Relaxed point defects in In2AlN3 (Cmc21)

Each is one defect in a periodic cell, named by the atoms that it adds and removes. Nearby atoms may have rearranged, and its site needn't be the most stable one. Unless it was free, the lattice is the bulk crystal's, which may come from another functional.

One interstitial H atom (Al6HIn12N18), relaxed in r2SCAN with the lattice free:
37
Lattice="0.015 5.8952 -5.4959 5.1326 -8.8578 -0.0303 -5.123 -8.8523 0.0036" pbc="T T T"
Al 0.096 3.84 -5.467
In 1.616 -4.942 -5.425
In 3.501 -1.856 -5.436
N -1.495 -1.087 -5.204
N 3.616 -4.043 -5.084
N -1.497 -6.994 -4.981
N 1.603 -7.028 -4.957
N 1.56 -1.07 -4.965
N -3.521 -4.034 -4.925
N 0.083 -9.637 -4.692
N 0.001 -3.716 -4.696
N 0.048 2.139 -4.665
H -1.434 -1.095 -4.187
Al 0.047 -9.808 -2.789
In 1.72 -6.959 -2.784
In -1.618 -6.94 -2.797
In -3.42 -3.984 -2.752
In 3.51 -3.993 -2.811
Al 0.028 -3.899 -2.791
In 1.671 -1.029 -2.786
Al 0.045 1.996 -2.758
N -1.52 -10.745 -2.256
N 1.589 -4.848 -2.263
N -3.533 -7.795 -2.21
N 3.629 -7.76 -2.155
N -1.505 -4.843 -2.221
N 1.54 -10.778 -2.146
In -1.666 -1.023 -2.1
N 0.043 -13.992 -1.97
N 0.055 -8.098 -1.993
N 0.09 -2.225 -1.889
Al 0.036 -13.831 -0.054
In -1.648 -10.794 -0.06
Al 0.08 -7.957 -0.118
In 1.688 -4.877 -0.065
In -1.627 -4.827 -0.059
In -3.481 -7.861 -0.047

One interstitial Na atom (Al12In24N36Na), relaxed in r2SCAN with the lattice free:
73
Lattice="-10.2458 0.0086 -0.0128 5.1086 8.8601 -5.4529 10.2035 17.7184 -21.8273" pbc="T T T"
N 10.169 25.824 -26.449
In 8.531 22.606 -24.567
In 11.848 22.582 -24.586
Al 5.084 22.697 -24.596
N 3.526 21.753 -24.059
N 6.619 21.758 -24.007
N 10.195 21.451 -23.752
In 1.605 18.651 -21.922
Al 10.163 21.63 -21.862
In 3.481 21.754 -21.91
Al 5.042 18.681 -21.829
In 8.528 18.739 -21.838
In 6.741 21.703 -21.832
N 6.613 19.603 -21.28
N 3.494 19.62 -21.227
N 10.179 19.875 -21.011
Na 1.784 20.669 -20.14
In 1.626 16.706 -19.111
Al 5.105 16.741 -19.104
In 8.554 16.663 -19.082
In 6.77 19.651 -19.11
Al 10.102 19.669 -19.052
In 3.599 19.534 -18.953
N 6.643 15.797 -18.554
N 1.519 18.823 -18.579
N 3.539 15.843 -18.549
N 8.618 18.745 -18.495
N -0.027 15.543 -18.299
N 5.206 18.422 -18.227
Al -0.025 15.716 -16.397
In 3.435 15.8 -16.374
In 6.747 15.779 -16.372
N 3.533 13.705 -15.825
N 6.636 13.697 -15.777
N 8.665 16.633 -15.812
N 1.518 16.656 -15.839
N -0.015 14.005 -15.569
N 5.097 16.93 -15.532
Al -0.052 13.818 -13.668
In 3.426 13.738 -13.649
In 6.731 13.969 -13.496
N -1.625 12.866 -13.135
N 1.502 12.877 -13.096
N 5.115 12.583 -12.863
Al 0.016 9.78 -10.882
In -3.496 9.888 -10.93
In 3.424 9.874 -10.866
Al 5.095 12.747 -10.943
In -1.685 12.844 -10.938
In 1.634 12.833 -10.916
N -1.56 10.735 -10.413
N 1.529 10.749 -10.325
N 5.102 11.039 -10.111
In -3.48 7.808 -8.216
In 3.478 7.871 -8.185
Al -0.041 7.967 -8.179
In -1.692 10.799 -8.228
In 1.627 10.803 -8.154
Al 5.097 10.883 -8.208
N -3.604 9.922 -7.69
N -1.56 6.975 -7.635
N 1.538 7.133 -7.559
N 3.555 9.955 -7.634
N -5.152 6.676 -7.387
N -0.061 9.675 -7.36
Al -5.14 6.834 -5.482
In -1.66 6.917 -5.459
In 1.65 6.983 -5.386
N -1.555 4.825 -4.919
N 1.533 4.849 -4.947
N -3.585 7.751 -4.914
N 3.582 7.795 -4.883
N -5.137 5.124 -4.667

One interstitial Li atom (Al12In24LiN36), relaxed in r2SCAN with the lattice free:
73
Lattice="-10.2369 0 0 5.1184 8.8142 -5.4559 10.2369 17.6155 -21.8444" pbc="T T T"
N 10.241 25.661 -26.485
In 8.593 22.467 -24.578
In 11.888 22.467 -24.578
Al 5.122 22.616 -24.566
N 3.582 21.669 -24.003
N 6.662 21.669 -24.003
N 10.241 21.334 -23.751
In 1.66 18.661 -21.87
In 8.584 18.661 -21.87
Al 10.241 21.514 -21.853
Al 5.122 18.559 -21.839
In 3.452 21.576 -21.83
In 6.792 21.576 -21.83
N 3.568 19.489 -21.268
N 6.676 19.489 -21.268
N 10.241 19.797 -21.031
In 1.76 16.554 -19.221
In 8.484 16.554 -19.221
Al 5.122 16.692 -19.129
In 3.442 19.531 -19.091
In 6.802 19.531 -19.091
Al 10.241 19.666 -19.142
N 3.603 15.737 -18.555
N 6.641 15.737 -18.555
N 1.501 18.642 -18.51
N 8.743 18.642 -18.51
N 0.004 15.557 -18.294
N 5.122 18.401 -18.289
Li 0.004 17.54 -17.743
In 3.458 15.724 -16.383
In 6.787 15.724 -16.383
Al 0.004 15.565 -16.342
N 3.576 13.633 -15.831
N 6.669 13.633 -15.831
N 1.527 16.587 -15.848
N 8.718 16.587 -15.848
N 0.004 13.881 -15.554
N 5.122 16.869 -15.573
Al 0.004 13.738 -13.654
In 3.462 13.679 -13.659
In 6.783 13.679 -13.659
N -1.55 12.81 -13.089
N 1.557 12.81 -13.089
N 5.122 12.537 -12.841
Al 0.004 9.762 -10.931
Al 5.122 12.701 -10.939
In -1.644 12.815 -10.914
In 1.651 12.815 -10.914
In -3.384 9.904 -10.828
In 3.391 9.904 -10.828
N -1.503 10.733 -10.336
N 1.51 10.733 -10.336
N 5.122 10.996 -10.103
In -3.459 7.804 -8.199
In 3.467 7.804 -8.199
Al 0.004 7.9 -8.218
In -1.632 10.771 -8.158
In 1.64 10.771 -8.158
Al 5.122 10.836 -8.199
N -1.541 6.957 -7.666
N 1.549 6.957 -7.666
N -3.56 9.903 -7.657
N 3.567 9.903 -7.657
N -5.115 6.647 -7.396
N 0.004 9.6 -7.355
Al -5.115 6.826 -5.501
In -1.633 6.903 -5.5
In 1.64 6.903 -5.5
N -3.557 7.76 -4.966
N 3.564 7.76 -4.966
N -1.541 4.82 -4.912
N 1.549 4.82 -4.912
N -5.115 5.147 -4.628

One interstitial Mg atom (Al12In24MgN36), relaxed in r2SCAN with the lattice free:
73
Lattice="-10.2674 0 0 5.1337 8.8357 5.4589 10.2674 17.6977 -0.0427" pbc="T T T"
In -8.577 1.052 0.025
In -1.691 1.052 0.025
Al -5.134 6.792 0.002
In -3.509 9.833 0.039
In 3.51 9.833 0.039
Al 0 15.744 -0.015
N -1.517 4.856 0.545
N 1.517 4.856 0.545
N -1.563 10.711 0.487
N 1.563 10.711 0.487
N 3.581 13.666 0.468
N 6.687 13.666 0.468
N 1.565 16.655 0.539
N 8.703 16.655 0.539
N -6.617 1.955 0.632
N -3.65 1.955 0.632
N -3.59 7.732 0.568
N 3.59 7.732 0.568
N 0 13.998 0.749
N 0 2.183 0.822
N -5.134 5.035 0.833
N 0 8.077 0.817
N 5.134 11.031 0.823
N 5.134 16.911 0.773
Mg -5.134 3.088 1.56
In 3.501 13.726 2.639
In 6.767 13.726 2.639
Al 0 13.799 2.647
In -1.682 4.852 2.717
In 1.682 4.852 2.717
In -3.438 7.857 2.74
Al 0 7.884 2.716
In 3.439 7.857 2.74
In -1.653 10.754 2.676
In 1.654 10.754 2.676
Al 5.134 10.871 2.73
In 1.647 16.607 2.715
In 8.62 16.607 2.715
Al 5.134 16.735 2.676
Al 10.268 19.693 2.685
Al -5.134 5.135 2.837
In 3.33 19.474 2.875
In 6.937 19.474 2.875
N -1.566 12.865 3.162
N 1.566 12.865 3.162
N 3.654 21.672 3.178
N 6.614 21.672 3.178
N -1.552 6.948 3.279
N 1.552 6.948 3.279
N -3.568 9.945 3.3
N 3.569 9.945 3.3
N 3.586 15.808 3.253
N 6.682 15.808 3.253
N 1.464 18.686 3.315
N 8.804 18.686 3.315
N 0 9.609 3.534
N 5.134 12.586 3.526
N 5.134 18.443 3.522
N 10.268 21.405 3.486
N -5.134 6.788 3.59
N 0 15.461 3.554
In -1.797 12.895 5.28
In 1.797 12.895 5.28
Al 0 9.727 5.42
Al 5.134 12.733 5.431
In 3.485 15.781 5.437
In 6.783 15.781 5.437
Al 5.134 18.604 5.434
Al 10.268 21.559 5.387
In 3.481 21.655 5.41
In 6.787 21.655 5.41
In 8.598 24.605 5.41
In 11.937 24.605 5.41

One interstitial S atom (Al12In24N36S), relaxed in r2SCAN with the lattice free:
73
Lattice="-10.2465 -0.0194 0.0329 -5.0888 8.9081 -5.4659 -10.1424 17.833 -21.8692" pbc="T T T"
N -20.334 25.923 -26.49
In -22.03 22.687 -24.636
Al -15.204 22.827 -24.523
In -18.75 22.718 -24.38
N -13.665 21.845 -24.054
N -16.775 21.848 -24.022
N -20.426 21.52 -23.767
Al -15.213 18.73 -21.863
In -11.799 18.846 -21.872
Al -20.394 21.71 -21.878
In -13.506 21.787 -21.896
In -18.767 18.821 -21.849
In -16.856 21.84 -21.635
N -16.803 19.651 -21.341
N -13.701 19.706 -21.285
N -20.385 19.999 -21.023
In -16.961 19.215 -19.248
In -18.753 16.662 -19.12
Al -15.208 16.774 -19.124
In -11.79 16.822 -19.148
Al -20.391 19.815 -19.118
In -13.659 19.771 -19.101
N -16.792 15.868 -18.571
N -13.654 15.91 -18.557
N -18.924 18.741 -18.559
N -11.717 18.924 -18.584
N -10.17 15.65 -18.32
N -15.204 18.449 -18.272
In -16.906 15.853 -16.377
In -13.578 15.925 -16.396
Al -10.096 15.853 -16.447
N -13.772 13.803 -15.979
N -16.8 13.765 -15.803
N -18.799 16.769 -15.838
N -11.66 16.752 -15.826
N -9.969 14.142 -15.732
N -15.25 17.011 -15.551
N -11.756 13.463 -13.85
In -13.808 13.937 -13.784
Al -10.012 14.094 -13.846
In -16.944 13.804 -13.628
N -8.612 12.999 -13.166
N -15.254 12.646 -12.83
S -11.569 12.348 -12.588
In -8.596 12.909 -10.98
Al -10.184 9.826 -10.897
In -6.709 9.945 -10.937
In -13.605 9.957 -10.915
Al -15.296 12.809 -10.905
N -8.633 10.805 -10.401
N -11.714 10.716 -10.198
N -15.294 11.078 -10.104
In -13.602 7.911 -8.199
In -6.711 7.854 -8.176
Al -10.178 7.97 -8.182
In -8.523 10.833 -8.222
Al -15.326 10.897 -8.197
In -11.84 10.782 -8.022
N -6.621 9.966 -7.653
N -11.715 7.009 -7.625
N -8.645 7.049 -7.599
N -13.785 9.974 -7.6
N -4.984 6.788 -7.388
N -10.14 9.667 -7.347
Al -5.056 6.88 -5.476
In -11.85 6.935 -5.45
In -8.529 6.923 -5.427
N -11.799 4.821 -4.942
N -13.753 7.803 -4.882
N -6.614 7.822 -4.925
In -6.817 3.995 -4.808
N -8.75 4.889 -4.731
N -5.044 5.205 -4.559

One interstitial C atom (Al12CIn24N36, net moment 1.8 μB), relaxed in r2SCAN with the lattice free:
73
Lattice="-10.2923 0.0468 0.0188 5.1157 8.8281 -5.449 10.2515 17.6421 -21.7999" pbc="T T T"
N 10.174 25.749 -26.381
In 8.561 22.524 -24.557
Al 5.111 22.617 -24.57
In 11.893 22.5 -24.473
N 3.542 21.726 -24.002
N 6.652 21.668 -23.993
N 10.2 21.36 -23.757
Al 10.222 21.496 -21.862
Al 5.077 18.613 -21.816
In 8.566 18.629 -21.822
In 1.613 18.706 -21.808
In 3.479 21.624 -21.839
In 6.779 21.625 -21.814
N 6.655 19.521 -21.284
N 3.533 19.543 -21.247
N 10.227 19.789 -21.026
In 1.645 16.653 -19.095
In 3.467 19.515 -19.076
In 6.763 19.576 -19.104
Al 10.223 19.622 -19.124
In 8.611 16.609 -19.017
Al 5.099 16.722 -19.041
N 8.672 18.717 -18.565
N 3.546 15.781 -18.519
N 6.661 15.775 -18.5
N 1.499 18.749 -18.546
N 0.005 15.494 -18.301
N 5.126 18.429 -18.243
Al 0.006 15.666 -16.414
In 3.443 15.738 -16.354
In 6.789 15.712 -16.248
N 8.764 16.611 -15.95
N 6.703 13.547 -15.929
N 3.587 13.642 -15.813
N 1.533 16.614 -15.821
N -0.003 13.961 -15.559
N 5.079 16.908 -15.515
In 6.873 13.361 -13.766
Al 0.009 13.774 -13.654
In 3.484 13.707 -13.637
N -1.487 12.758 -13.08
N 1.569 12.843 -13.107
N 5.124 12.512 -12.84
Al -0.024 9.791 -10.907
In -3.514 9.883 -10.921
In 3.445 9.886 -10.95
Al 5.128 12.713 -10.932
In -1.7 12.834 -10.916
In 1.64 12.81 -10.929
N -1.591 10.73 -10.374
N 1.534 10.718 -10.356
N 5.119 10.991 -10.125
In 3.718 7.861 -8.331
In -3.498 7.852 -8.197
Al -0.254 8.069 -8.188
In 1.618 10.754 -8.182
Al 5.093 10.845 -8.223
In -1.768 10.85 -8.212
C 1.939 6.666 -8.042
N 3.548 9.894 -7.655
N -1.652 6.981 -7.634
N -3.655 9.948 -7.637
N -5.095 6.661 -7.365
N -0.133 9.742 -7.375
N 1.114 7.233 -7.234
Al -5.155 6.847 -5.463
In -1.69 6.937 -5.455
In 1.625 6.917 -5.162
N -1.547 4.833 -4.938
N 1.563 4.794 -4.879
N 3.587 7.736 -4.877
N -3.608 7.795 -4.911
N -5.135 5.124 -4.669

One interstitial P atom (Al12In24N36P, net moment 1 μB), relaxed in r2SCAN with the lattice free:
73
Lattice="-10.2505 0.0261 0.0251 5.0892 8.9017 5.4713 10.2054 17.7916 -0.0063" pbc="T T T"
In -1.676 1.055 0.017
In -3.527 4.021 0.026
In 3.453 15.911 0.016
Al 0.022 9.856 0.083
In -3.515 9.978 0.197
In -1.67 12.954 0.158
N -3.603 1.884 0.525
N 1.448 5.027 0.549
N 3.593 7.888 0.54
N 1.565 10.842 0.545
N 3.55 13.796 0.544
N 8.699 16.731 0.542
N -1.586 4.855 0.551
N -3.52 7.874 0.567
N -1.544 10.827 0.601
N 6.638 13.747 0.565
N 1.516 16.708 0.601
N 0.024 2.205 0.809
N -0.03 8.124 0.82
N 5.05 11.14 0.802
N 0.022 14.089 0.841
N 5.197 16.948 0.815
P -6.606 2.42 0.948
N -5.066 5.332 0.868
In -1.659 4.926 2.733
In 1.692 4.888 2.724
In -3.443 7.852 2.727
Al 0.049 7.919 2.691
In 3.478 7.904 2.733
In 1.727 10.905 2.699
Al 5.074 10.955 2.692
In 3.428 13.841 2.729
In 6.714 13.827 2.72
Al 0.004 13.95 2.731
In 8.571 16.792 2.72
Al 5.126 16.865 2.729
In 6.676 19.751 2.711
Al 10.211 19.832 2.732
Al -5.138 5.046 2.773
In 1.64 16.838 2.776
In -1.628 10.83 2.945
N -3.652 9.975 3.156
N -1.579 13.026 3.242
N 8.625 18.906 3.23
N -1.524 7.029 3.31
N 1.589 6.981 3.275
N 3.581 9.993 3.316
N 1.523 12.982 3.315
N 3.557 15.938 3.276
N 6.671 15.92 3.287
In 3.391 19.742 3.303
N 6.62 21.859 3.267
N 0.195 9.63 3.404
N 5.084 12.664 3.549
N 1.426 18.878 3.464
N 10.204 21.563 3.53
N 3.538 21.937 3.454
N -5.114 6.77 3.585
N -0.021 15.666 3.576
N 5.151 18.533 3.659
N -1.63 10.209 5.216
Al 0.152 9.634 5.282
In -3.73 9.814 5.327
In -1.74 13.448 5.354
In 8.536 18.875 5.407
Al 10.178 21.741 5.439
In 6.737 21.832 5.447
In 11.912 24.704 5.44
Al 5.078 12.851 5.455
Al 0.013 15.905 5.478
In 3.438 15.862 5.458
In 6.724 15.996 5.453
Al 5.073 24.688 5.483

One interstitial O atom (Al12In24N36O), relaxed in r2SCAN with the lattice free:
73
Lattice="-10.281 -0.0475 -0.0427 -5.1222 8.7967 -5.4427 -10.2901 17.5621 -21.779" pbc="T T T"
N -20.56 25.553 -26.43
In -22.232 22.351 -24.526
Al -15.397 22.473 -24.5
In -18.882 22.371 -24.396
N -13.856 21.523 -23.958
N -16.943 21.532 -23.911
N -20.568 21.208 -23.732
In -18.897 18.537 -21.833
Al -15.45 18.475 -21.807
In -11.946 18.606 -21.804
Al -20.566 21.382 -21.813
In -13.771 21.491 -21.796
In -17.087 21.5 -21.735
N -16.997 19.397 -21.244
N -13.888 19.4 -21.243
N -20.567 19.655 -21.048
Al -20.621 19.461 -19.165
In -18.907 16.502 -19.109
In -11.961 16.49 -19.06
Al -15.431 16.593 -19.08
In -13.775 19.449 -19.064
In -17.109 19.451 -19.073
N -16.99 15.653 -18.557
N -19.036 18.597 -18.553
N -13.883 15.678 -18.472
N -11.872 18.568 -18.521
N -15.446 18.31 -18.264
N -10.273 15.393 -18.248
In -17.1 15.63 -16.385
In -13.776 15.605 -16.297
Al -10.277 15.556 -16.349
N -17.017 13.527 -15.884
N -13.906 13.515 -15.755
N -11.849 16.444 -15.778
N -19.018 16.473 -15.83
N -10.284 13.847 -15.53
N -15.443 16.762 -15.539
In -17.179 13.594 -13.728
Al -10.297 13.692 -13.636
In -13.841 13.545 -13.509
N -8.766 12.744 -13.068
N -11.842 12.751 -13.087
N -15.64 12.351 -12.976
O -14.144 13.217 -11.209
Al -15.69 12.423 -11.098
Al -10.31 9.672 -10.92
In -6.865 9.707 -10.907
In -13.781 9.781 -10.935
In -11.731 12.699 -10.919
In -8.586 12.712 -10.899
N -11.857 10.624 -10.36
N -8.758 10.613 -10.358
N -15.505 10.833 -10.138
In -13.766 7.727 -8.211
In -6.811 7.727 -8.169
Al -10.299 7.815 -8.195
Al -15.436 10.729 -8.233
In -11.945 10.691 -8.179
In -8.623 10.669 -8.179
N -11.852 6.867 -7.66
N -13.867 9.822 -7.677
N -8.74 6.895 -7.622
N -6.702 9.833 -7.636
N -5.137 6.61 -7.359
N -10.292 9.532 -7.373
In -11.905 6.818 -5.486
Al -5.088 6.8 -5.456
In -8.524 7.032 -5.464
N -11.862 4.727 -4.921
N -13.813 7.685 -4.95
N -6.596 7.788 -4.889
N -8.23 5.063 -4.705
N -5.036 5.099 -4.615

One interstitial Cl atom (Al12ClIn24N36, net moment 1 μB), relaxed in r2SCAN with the lattice free:
73
Lattice="-10.2385 0.0096 -0.0424 5.0883 8.8317 -5.5032 10.1313 17.6707 -22.0434" pbc="T T T"
N 10.117 25.746 -26.726
Al 4.984 22.636 -24.843
In 8.432 22.556 -24.829
In 11.751 22.569 -24.839
N 6.524 21.678 -24.268
N 3.415 21.773 -24.249
N 10.095 21.481 -23.971
Al 5.039 18.611 -22.103
In 1.507 18.729 -22.058
In 8.385 18.667 -22.057
Al 10.072 21.629 -22.089
In 3.315 21.728 -22.081
In 6.642 21.653 -22.076
N 3.496 19.608 -21.701
N 6.522 19.577 -21.483
N 9.98 19.908 -21.386
N 1.521 18.807 -19.807
In 1.584 16.548 -19.562
In 3.436 19.622 -19.464
Al 10.083 19.713 -19.489
In 8.49 16.653 -19.272
Al 5.013 16.756 -19.304
In 6.646 19.618 -19.308
N 3.447 15.825 -18.751
N 8.539 18.778 -18.814
N 6.559 15.818 -18.729
N -0.053 15.508 -18.514
N 4.977 18.475 -18.467
Cl 0.819 18.238 -17.749
Al -0.044 15.703 -16.543
In 3.322 15.802 -16.539
In 6.684 15.768 -16.548
N 3.446 13.71 -15.999
N 6.546 13.682 -15.953
N 8.607 16.625 -16.003
N -0.104 13.964 -15.74
N 1.48 16.492 -15.688
N 5.029 16.901 -15.726
In 3.398 13.686 -13.821
In 6.698 13.686 -13.77
Al -0.102 13.782 -13.83
N -1.632 12.818 -13.249
N 1.464 12.884 -13.24
N 5.048 12.507 -12.971
In 3.449 9.897 -11.082
In -1.73 12.762 -11.055
In 1.591 12.819 -11.057
Al -0.065 9.792 -11.03
Al 5.054 12.687 -11.026
N 1.512 10.718 -10.514
N -1.527 10.753 -10.304
In -3.434 9.851 -10.096
N 4.98 11.074 -10.039
In 3.411 7.821 -8.322
Al -0.018 7.885 -8.313
In 1.641 10.761 -8.339
Al 4.978 10.912 -8.161
In -1.574 10.839 -8.064
In -3.498 7.669 -8.027
N -3.617 9.927 -7.777
N -1.517 6.921 -7.697
N 1.521 6.949 -7.722
N 3.492 9.885 -7.673
N -5.278 6.626 -7.462
N 0.038 9.579 -7.459
Al -5.212 6.784 -5.578
In -1.605 6.883 -5.547
In 1.64 6.909 -5.537
N -3.593 7.692 -5.209
N -1.58 4.816 -4.966
N 1.514 4.816 -4.978
N 3.532 7.752 -4.916
N -5.169 5.097 -4.714

One interstitial B atom (Al12BIn24N36), relaxed in r2SCAN with the lattice free:
73
Lattice="-10.2745 -0.0596 -0.0918 -5.1342 8.7852 -5.4749 -10.3674 17.5053 -21.9138" pbc="T T T"
N -20.62 25.464 -26.605
In -22.333 22.323 -24.699
In -19.089 22.364 -24.716
Al -15.506 22.43 -24.634
N -17.129 21.442 -24.376
N -13.977 21.483 -24.063
N -20.692 21.153 -23.902
In -17.435 21.243 -22.242
In -19.074 18.402 -21.981
Al -15.529 18.379 -21.964
Al -20.72 21.321 -21.996
In -12.072 18.52 -21.889
In -13.821 21.447 -21.9
N -17.159 19.18 -21.494
N -14.009 19.373 -21.33
N -20.691 19.61 -21.164
In -17.107 19.413 -19.337
Al -20.599 19.483 -19.261
In -18.936 16.47 -19.182
Al -15.473 16.572 -19.221
In -12.001 16.493 -19.14
In -13.776 19.447 -19.144
N -19.017 18.596 -18.705
N -17.016 15.622 -18.65
N -13.925 15.648 -18.63
N -11.858 18.589 -18.581
N -15.469 18.307 -18.404
N -10.336 15.334 -18.286
In -17.097 15.587 -16.475
In -13.77 15.578 -16.456
Al -10.251 15.607 -16.398
N -14.095 13.496 -15.981
N -18.996 16.518 -15.97
N -17.097 13.485 -15.933
N -11.849 16.439 -15.845
N -15.435 16.735 -15.656
N -9.967 14.06 -15.296
B -11.145 13.261 -15.154
N -11.61 12.879 -13.788
In -17.048 13.563 -13.756
In -13.765 13.558 -13.827
Al -9.991 13.839 -13.415
N -8.61 12.723 -12.978
N -15.387 12.413 -12.946
In -13.761 9.801 -11.062
Al -10.289 9.659 -11.015
Al -15.417 12.588 -11.037
In -6.813 9.758 -10.929
In -8.545 12.68 -10.835
In -11.93 12.703 -10.665
N -11.838 10.591 -10.468
N -8.746 10.582 -10.382
N -15.441 10.881 -10.209
In -13.725 7.746 -8.316
Al -10.261 7.788 -8.277
In -11.944 10.554 -8.278
Al -15.438 10.727 -8.302
In -6.789 7.739 -8.195
In -8.614 10.66 -8.205
N -8.704 6.845 -7.709
N -11.825 6.872 -7.71
N -13.886 9.809 -7.721
N -6.7 9.832 -7.631
N -10.255 9.492 -7.43
N -5.086 6.737 -7.261
In -11.933 6.841 -5.521
In -8.593 6.85 -5.525
Al -5.122 6.822 -5.389
N -11.803 4.753 -4.954
N -8.743 4.758 -4.997
N -13.851 7.636 -4.897
N -6.704 7.712 -4.873
N -5.092 5.083 -4.637
